Relaxed crystal structures

Mn3Be (Pm-3n), relaxed in r2SCAN:
{"group": "Pm-3n", "cell": {"a": 4.576}, "sites": [["Be", "2a", 0, 0, 0], ["Mn", "6c", 0.25, 0, 0.5]]}

MnBe2 (Fd-3m), relaxed in PBE:
{"group": "Fd-3m", "origin": 2, "cell": {"a": 5.902}, "sites": [["Mn", "8a", 0.125, 0.125, 0.125], ["Be", "16d", 0.5, 0.5, 0.5]]}

MnBe (P63mc), relaxed in r2SCAN:
{"group": "P6_3mc", "cell": {"a": 4.473, "c": 7.339}, "sites": [["Mn", "2a", 0, 0, 0], ["Mn", "2b", "1/3", "2/3", 0.0494], ["Mn", "2b", "1/3", "2/3", 0.4107], ["Be", "6c", 0.1715, 0.8285, 0.751]]}

Mn5Be7 (P-3m1), relaxed in r2SCAN:
{"group": "P-3m1", "cell": {"a": 4.361, "c": 7.209}, "sites": [["Mn", "1a", 0, 0, 0], ["Mn", "2d", "1/3", "2/3", 0.0664], ["Mn", "2d", "1/3", "2/3", 0.4385], ["Be", "1b", 0, 0, 0.5], ["Be", "6i", 0.8308, 0.1692, 0.2603]]}

Mn6Be7 (R-3m), relaxed in r2SCAN:
{"group": "R-3m", "cell": {"a": 4.347, "c": 24.514}, "sites": [["Mn", "6c", 0, 0, 0.1656], ["Mn", "6c", 0, 0, 0.3494], ["Mn", "6c", 0, 0, 0.454], ["Be", "3a", 0, 0, 0], ["Be", "18h", 0.8349, 0.1651, 0.2594]]}

Mn4Be3 (P6/mmm), relaxed in r2SCAN:
{"group": "P6/mmm", "cell": {"a": 4.397, "c": 4.446}, "sites": [["Mn", "2d", "1/3", "2/3", 0.5], ["Mn", "2e", 0, 0, 0.2511], ["Be", "3f", 0.5, 0, 0]]}

Mn6Be7 (I4/mmm), relaxed in r2SCAN:
{"group": "I4/mmm", "cell": {"a": 2.698, "c": 35.746}, "sites": [["Mn", "4e", 0, 0, 0.4614], ["Mn", "4e", 0, 0, 0.3842], ["Mn", "4e", 0, 0, 0.3065], ["Be", "2a", 0, 0, 0], ["Be", "4e", 0, 0, 0.0772], ["Be", "4e", 0, 0, 0.1547], ["Be", "4e", 0, 0, 0.2344]]}

Mn6Be7 (R-3m), relaxed in r2SCAN:
{"group": "R-3m", "cell": {"a": 3.828, "c": 30.742}, "sites": [["Mn", "6c", 0, 0, 0.3078], ["Mn", "6c", 0, 0, 0.0769], ["Mn", "6c", 0, 0, 0.4609], ["Be", "3a", 0, 0, 0], ["Be", "6c", 0, 0, 0.384], ["Be", "6c", 0, 0, 0.2308], ["Be", "6c", 0, 0, 0.1589]]}
